Relaxed point defects in YScTe2Cu2Se2 (P3m1)

Each is one defect in a periodic cell, named by the atoms that it adds and removes. Nearby atoms may have rearranged, and its site needn't be the most stable one. Unless it was free, the lattice is the bulk crystal's, which may come from another functional.

One interstitial H atom (Cu14HSc7Se14Te14Y7, charge +1), relaxed in HSE06:
57
Lattice="-8.3821 -7.2592 0 -10.4777 3.6296 0 0 0 -13.0393" pbc="T T T"
Y -4.186 0.002 -13.024
Te -12.56 -4.845 -11.084
Te -8.449 -4.822 -11.065
Cu -16.766 -2.422 -11.062
Te -14.614 -1.185 -11.066
Te -10.481 -1.222 -11.093
Te -6.306 -1.196 -11.076
Te -2.115 -1.239 -11.085
Te -8.4 2.344 -11.069
Cu -10.503 -6.102 -10.156
Cu -12.552 -2.449 -10.157
Cu -8.378 -2.401 -10.161
Cu -4.236 -2.393 -10.154
Cu -10.525 1.191 -10.16
Cu -6.257 1.228 -10.161
H -16.765 -2.42 -9.083
Se -10.481 -6.038 -7.759
Se -12.532 -2.43 -7.76
Se -8.361 -2.38 -7.762
Se -4.171 -2.4 -7.756
Se -10.492 1.209 -7.764
Se -6.269 1.208 -7.761
Se -16.75 -2.411 -7.594
Sc -14.502 -3.715 -6.466
Sc -10.428 -3.611 -6.523
Sc -6.269 -3.454 -6.464
Sc -0.147 -0.079 -6.462
Sc -12.562 -0.027 -6.525
Sc -8.399 0.028 -6.525
Sc -4.182 0.007 -6.541
Te -8.361 -4.855 -4.764
Te -14.685 -1.237 -4.768
Te -8.394 2.437 -4.769
Te -12.522 -4.88 -4.699
Te -2.147 -1.257 -4.701
Te -10.485 -1.22 -4.736
Te -6.303 -1.158 -4.7
Cu -12.592 -2.433 -3.862
Cu -8.383 -2.442 -3.861
Cu -10.47 1.215 -3.864
Cu -10.401 -6.097 -3.827
Cu -4.272 -2.473 -3.825
Cu -16.764 -2.423 -3.796
Cu -6.299 1.289 -3.826
Se -10.481 -6.044 -1.417
Se -16.754 -2.408 -1.381
Se -12.575 -2.407 -1.441
Se -8.375 -2.427 -1.439
Se -4.181 -2.408 -1.416
Se -10.456 1.218 -1.442
Se -6.272 1.21 -1.416
Y -14.632 -3.645 -0.013
Y -10.485 -3.613 -0.032
Y -6.28 -3.584 -0.006
Y -12.547 0.01 -0.034
Y -8.377 -0.013 -0.033
Y -0.027 -0.012 -0.02

One interstitial H atom (Cu14HSc7Se14Te14Y7, charge -1), loosely relaxed in HSE06:
57
Lattice="-8.3821 -7.2592 0 -10.4777 3.6296 0 0 0 -13.0393" pbc="T T T"
Y -14.674 -3.6 -13.014
Y -10.481 -3.627 -12.98
Y -12.578 0.007 -13.034
Y -8.401 0.043 -13.024
Te -8.317 -4.875 -11.157
Te -14.778 -1.132 -11.151
Te -12.608 -4.854 -11.072
Te -10.505 -1.195 -11.084
Te -6.337 -1.25 -11.131
Te -2.123 -1.183 -11.117
Te -8.489 2.492 -11.137
Cu -12.677 -2.382 -10.257
Cu -6.389 1.199 -10.305
Cu -10.438 -5.995 -10.227
Cu -8.434 -2.478 -10.203
Cu -4.206 -2.356 -10.165
Cu -10.525 1.218 -10.164
Cu -15.682 -3.015 -9.662
H -14.523 -3.721 -8.789
Se -6.32 1.02 -7.86
Se -10.505 -6.016 -7.803
Se -8.399 -2.394 -7.789
Se -4.207 -2.394 -7.775
Se -17.002 -2.254 -7.82
Se -12.433 -2.287 -7.833
Se -10.492 1.254 -7.774
Sc -14.732 -3.606 -6.965
Sc -4.204 0.027 -6.554
Sc -8.425 -7.227 -6.526
Sc -10.485 -3.593 -6.547
Sc -6.311 -3.581 -6.505
Sc -12.586 0.034 -6.545
Sc -8.403 0.001 -6.539
Te -12.69 -4.776 -4.873
Te -8.355 2.456 -4.852
Te -14.695 -1.279 -4.85
Te -8.46 -4.837 -4.715
Te -10.526 -1.175 -4.733
Te -6.315 -1.203 -4.714
Te -2.142 -1.199 -4.726
Cu -10.637 -5.998 -3.896
Cu -4.229 -2.514 -3.889
Cu -16.818 -2.402 -3.876
Cu -8.431 -2.399 -3.87
Cu -10.442 1.288 -3.884
Cu -12.595 -2.401 -3.812
Cu -6.315 1.223 -3.831
Se -10.558 -5.996 -1.453
Se -16.76 -2.421 -1.462
Se -12.58 -2.408 -1.398
Se -8.462 -2.36 -1.438
Se -4.184 -2.405 -1.447
Se -10.488 1.231 -1.439
Se -6.31 1.25 -1.417
Y -8.443 -7.203 -0.092
Y -6.354 -3.597 -0.117
Y -4.233 0.01 -0.005
